Relaxed surfaces of Sc6C4O (C2/m)

Miller indices refer to the conventional cell with roughly a = 5.7 Å, b = 9.8 Å, c = 5.7 Å, beta = 109.5°. A slab's termination, or an adsorbate's site, needn't be the most stable one. Unless it was free, the lattice is the bulk crystal's, which may come from another functional.

A (131) slab (20 C, 5 O and 30 Sc atoms), relaxed in r2SCAN:
55
Lattice="7.4317 0 0 2.9064 8.8659 0 0 0 24.6919" pbc="T T F"
Sc 6.464 7.736 7.33
C 7.141 2.593 7.639
Sc 5.063 3.232 7.595
C 8.518 7.018 7.643
Sc 6.26 0.379 7.748
C 4.051 1.129 7.677
Sc 7.598 4.903 7.726
C 5.467 5.566 7.67
Sc 1.826 1.57 7.793
Sc 3.45 6.546 7.786
O 4.045 8.505 7.8
Sc 7.146 2.597 9.809
O 4.852 3.318 9.91
Sc 8.645 6.95 9.888
C 6.278 0.382 10.033
Sc 4.196 1.326 9.989
C 1.879 1.839 9.983
C 7.757 4.822 10.012
Sc 5.48 5.318 9.989
C 3.341 6.277 9.952
Sc 3.865 8.59 10.102
Sc 2.481 4.067 10.165
Sc 2.016 1.76 12.244
Sc 3.391 6.286 12.155
Sc 6.236 0.139 12.347
C 4.121 1.104 12.315
Sc 7.852 5.037 12.345
C 5.548 5.538 12.305
O 8.497 7.021 12.346
Sc 4.641 3.415 12.448
C 2.536 4.071 12.377
C 4.015 8.503 12.387
Sc 6.172 7.755 12.537
Sc 4.176 1.109 14.527
Sc 5.699 5.452 14.59
C 6.332 0.354 14.679
C 4.778 3.337 14.709
Sc 2.461 3.85 14.703
C 7.81 4.794 14.659
C 6.222 7.765 14.74
Sc 4.084 8.723 14.703
O 1.805 1.858 14.782
Sc 8.35 7.091 14.804
Sc 6.942 2.579 14.883
Sc 4.831 3.606 16.899
Sc 7.828 4.797 16.944
O 5.518 5.536 16.892
Sc 6.113 7.495 16.906
Sc 6.49 0.273 16.966
C 2.606 4.046 17.015
C 8.477 7.024 17.049
C 4.096 8.476 17.022
Sc 1.594 1.944 17.097
C 6.947 2.582 17.053
Sc 3.099 6.305 17.362

A (20-1) slab (32 C, 8 O and 48 Sc atoms), relaxed in r2SCAN:
88
Lattice="7.4317 0 0 1.4115 14.7963 0 0 0 26.184" pbc="T T F"
Sc 6.408 5.789 7.807
C 1.173 6.28 7.895
Sc 7.372 13.485 8.096
Sc 3.902 1.346 8.424
Sc 1.596 4.009 8.391
C 8.099 7.369 8.355
Sc 4.756 8.695 8.418
Sc 2.426 11.252 8.411
O 1.926 1.805 8.917
C 6.938 4.076 8.927
C 4.805 6.623 8.912
O 2.811 9.275 8.873
C 7.786 11.552 8.851
C 5.488 14.047 8.865
Sc 6.992 1.996 9.629
Sc 2.702 6.772 9.586
Sc 7.737 9.393 9.572
Sc 3.358 14.189 9.652
Sc 5.528 11.772 9.793
Sc 4.775 4.343 9.85
C 4.789 2.107 10.209
C 2.533 4.608 10.235
C 5.573 9.505 10.187
C 3.293 12.012 10.194
Sc 2.489 2.305 10.943
Sc 3.241 9.69 10.955
Sc 8.519 12.093 11.031
Sc 6.12 14.732 11.028
Sc 7.759 4.659 11.066
Sc 5.383 7.306 11.063
C 2.546 0.099 11.662
C 0.329 2.528 11.674
O 5.548 5.052 11.676
C 3.26 7.52 11.69
C 1.066 9.917 11.652
O 6.253 12.42 11.65
Sc 5.621 2.668 12.393
Sc 3.172 5.364 12.382
Sc 6.35 10.059 12.364
Sc 3.908 12.742 12.378
Sc 0.39 0.345 12.539
Sc 1.119 7.779 12.595
C 5.562 0.503 13.097
C 1.026 5.486 13.087
C 6.267 7.913 13.086
C 1.733 12.872 13.098
Sc 6.198 5.644 13.645
Sc 6.88 13.006 13.589
Sc 3.416 0.625 13.802
Sc 0.967 3.321 13.791
Sc 4.091 8.044 13.806
Sc 1.649 10.726 13.82
O 1.04 0.937 14.508
C 6.259 3.461 14.51
C 4.042 5.89 14.522
O 1.747 8.365 14.534
C 6.933 10.868 14.532
C 4.739 13.265 14.494
Sc 6.26 1.33 15.117
Sc 2.616 13.48 15.121
Sc 4.099 3.684 15.241
Sc 1.879 6.053 15.156
Sc 6.912 8.692 15.153
Sc 4.758 11.095 15.229
C 4.055 1.381 15.949
C 1.798 3.882 15.975
C 4.707 8.773 15.99
C 2.427 11.281 15.997
Sc 1.813 1.646 16.334
Sc 2.471 9.014 16.391
Sc 4.642 6.596 16.532
Sc 7.028 3.993 16.555
Sc 7.694 11.393 16.612
Sc 5.297 14.013 16.598
C 7.081 1.913 17.257
O 4.662 4.184 17.267
C 2.511 6.739 17.319
C 7.645 9.234 17.333
O 5.188 11.51 17.311
C 3.194 14.163 17.272
Sc 4.992 1.98 17.793
Sc 2.686 4.643 17.76
Sc 5.574 9.533 17.773
Sc 3.243 12.091 17.766
C 7.332 13.417 17.829
Sc 8.059 7.3 18.088
C 6.826 14.506 18.289
Sc 0.179 0.2 18.377

A (10-1) slab (20 C, 5 O and 30 Sc atoms), relaxed in r2SCAN:
55
Lattice="6.6505 0 0 0 9.9985 0 0 0 24.7181" pbc="T T F"
Sc 1.659 0 7.399
C 0.005 1.697 7.739
Sc 4.87 3.119 7.745
O 3.402 4.999 7.689
Sc 4.87 6.88 7.745
C 0.005 8.302 7.739
Sc 4.985 0 7.85
C 3.303 1.612 7.799
Sc 1.745 3.095 7.813
Sc 1.745 6.904 7.813
C 3.303 8.386 7.799
Sc 3.342 4.999 9.775
O 5.024 0 10.014
Sc 6.581 1.836 9.982
C 1.671 3.365 10.031
C 4.993 3.386 10.006
C 1.671 6.633 10.031
C 4.993 6.612 10.006
Sc 6.581 8.163 9.982
Sc 3.402 1.833 10.077
Sc 3.402 8.166 10.077
Sc 0.011 4.999 10.257
Sc 5.014 0 12.108
Sc 1.607 3.136 12.32
Sc 1.607 6.862 12.32
C 0.016 1.606 12.359
C 3.342 1.629 12.359
Sc 5.076 3.136 12.398
O 0.016 4.999 12.359
Sc 5.076 6.862 12.398
C 0.016 8.393 12.359
C 3.342 8.369 12.359
Sc 1.669 0 12.61
Sc 0.022 4.999 14.461
Sc 3.282 1.833 14.642
Sc 3.282 8.166 14.642
O 1.659 0 14.704
Sc 0.102 1.836 14.736
C 1.69 3.386 14.712
C 5.012 3.365 14.688
C 1.69 6.612 14.712
C 5.012 6.633 14.688
Sc 0.102 8.163 14.736
Sc 3.341 4.999 14.943
Sc 1.698 0 16.868
C 3.381 1.612 16.919
Sc 4.938 3.095 16.905
Sc 4.938 6.904 16.905
C 3.381 8.386 16.919
C 0.028 1.697 16.979
Sc 1.813 3.119 16.973
O 3.282 4.999 17.029
Sc 1.813 6.88 16.973
C 0.028 8.302 16.979
Sc 5.024 0 17.319

A (11-1) slab (24 C, 6 O and 36 Sc atoms), relaxed in r2SCAN:
66
Lattice="6.6505 0 0 3.3089 11.0333 0 0 0 27.5826" pbc="T T F"
O 8.298 10.617 7.64
Sc 6.499 0.784 8.293
Sc 5.004 6.35 8.319
Sc 3.447 0.731 8.352
Sc 8.31 6.294 8.42
C 1.661 2.05 8.915
C 3.333 7.529 8.919
C 6.655 7.54 8.927
C 4.956 2.11 9.128
Sc 8.318 9.252 9.128
Sc 3.323 3.587 9.441
Sc 6.651 3.473 9.767
Sc 4.985 9.01 9.759
C 1.682 5.047 10.243
C 4.999 5.062 10.164
C 3.327 10.534 10.216
C 6.644 10.535 10.251
Sc 1.607 0.909 10.851
Sc 3.405 6.387 10.918
Sc 6.579 6.449 10.913
Sc 5.057 0.846 10.969
O 6.705 2.615 11.712
O 5.007 8.103 11.677
Sc 1.6 4.25 12.42
Sc 6.584 9.776 12.422
Sc 5.076 4.219 12.494
Sc 3.404 9.753 12.484
C 1.69 0.127 13.112
C 5.017 0.09 13.127
C 3.347 5.591 13.096
C 6.664 5.632 13.09
Sc 6.691 1.683 13.578
Sc 4.997 7.196 13.575
Sc 3.357 1.465 14.008
Sc 8.314 6.977 14.004
C 1.69 3.029 14.492
C 5.007 3.069 14.487
C 6.664 8.534 14.47
C 3.337 8.57 14.455
Sc 3.278 4.441 15.089
Sc 8.259 9.94 15.098
Sc 6.754 4.41 15.162
Sc 5.078 9.918 15.16
O 3.347 0.557 15.906
O 8.299 6.045 15.871
Sc 3.297 7.814 16.613
Sc 1.775 2.211 16.67
Sc 4.949 2.273 16.664
Sc 6.747 7.751 16.732
C 6.672 3.613 17.34
C 5.019 9.158 17.332
C 3.355 3.598 17.419
C 8.336 9.16 17.367
Sc 1.703 5.187 17.816
Sc 6.677 10.684 17.823
Sc 5.031 5.073 18.141
C 3.398 6.55 18.455
Sc 3.345 10.442 18.455
C 1.699 1.12 18.656
C 5.021 1.131 18.663
C 6.693 6.61 18.668
Sc 6.695 2.366 19.163
Sc 4.907 7.93 19.23
Sc 3.35 2.31 19.263
Sc 8.506 7.876 19.289
O 3.365 9.077 19.943

A (130) slab (32 C, 8 O and 48 Sc atoms), relaxed in r2SCAN with the first 38 atoms held:
88
Lattice="9.954 0 0 -3.2265 10.9743 0 0 0 26.7856" pbc="T T F"
Sc 7.434 1.249 11.293
Sc 5.821 6.736 11.293
Sc 4.314 1.307 11.629
Sc 0.667 1.408 11.574
Sc 2.701 6.794 11.629
Sc -0.946 6.895 11.574
O -0.807 2.744 12.211
C 2.48 2.734 12.159
O -2.42 8.231 12.211
C 0.867 8.222 12.159
C 5.86 2.753 12.264
C 4.247 8.24 12.264
Sc 7.673 4.079 12.849
Sc 4.027 4.18 12.793
Sc 6.06 9.566 12.849
Sc 2.413 9.667 12.793
Sc 0.907 4.239 13.129
Sc -0.706 9.726 13.129
C 0.822 0.242 13.606
C -0.791 5.729 13.606
C 4.17 0.25 13.656
C 2.557 5.738 13.656
Sc 2.472 1.741 14.133
Sc 0.859 7.228 14.133
Sc 5.659 1.9 14.413
Sc 4.046 7.387 14.413
Sc 9.306 1.799 14.469
Sc 7.693 7.286 14.469
C 7.472 3.227 14.998
C 5.859 8.714 14.998
C 0.898 3.245 15.103
O 4.185 3.236 15.051
C -0.715 8.732 15.103
O 2.572 8.723 15.051
Sc -0.935 4.672 15.633
Sc -2.549 10.16 15.633
Sc 2.711 4.571 15.688
Sc 1.098 10.058 15.688
Sc 0.914 3.742 7.437
C -0.645 5.02 8.079
C 2.394 5.007 8.231
Sc 0.814 6.519 8.461
Sc 9.133 0.891 8.827
Sc 7.694 6.38 8.757
Sc 2.507 0.991 8.868
Sc 5.711 0.981 8.857
Sc 3.951 6.386 8.85
C 0.884 2.239 9.169
C 7.395 2.138 9.3
C 5.824 7.717 9.341
O 4.109 2.138 9.475
O 2.546 7.762 9.539
C -0.75 7.856 9.512
Sc -1.018 3.782 9.784
Sc 2.711 3.72 9.995
Sc -2.527 9.108 10.049
Sc 0.981 9.043 10.144
Sc 4.239 9.189 10.222
Sc 5.882 3.783 10.284
C 2.525 10.742 10.625
C 5.945 10.757 10.684
C 4.187 5.235 10.764
C 7.528 5.235 10.77
Sc 5.882 4.718 15.804
Sc 4.286 10.241 15.813
C 5.765 0.704 16.571
C 9.203 0.732 16.639
C 4.176 6.233 16.57
C 7.606 6.225 16.631
Sc 7.455 2.231 16.967
Sc 5.853 7.701 16.989
Sc 2.698 7.823 17.149
Sc -0.834 7.856 17.078
Sc 4.293 2.234 17.198
Sc 0.677 2.476 17.196
O -0.98 3.636 17.661
C 5.857 3.768 17.848
O -2.355 9.275 17.796
C 2.555 3.876 17.883
C 0.93 9.118 17.868
C 4.275 9.262 17.871
Sc 7.61 4.92 18.337
Sc 5.969 10.461 18.347
Sc 4.267 5.122 18.402
Sc -0.709 10.402 18.441
Sc 2.538 10.514 18.398
C 2.537 2.776 18.62
C 2.545 1.495 18.894
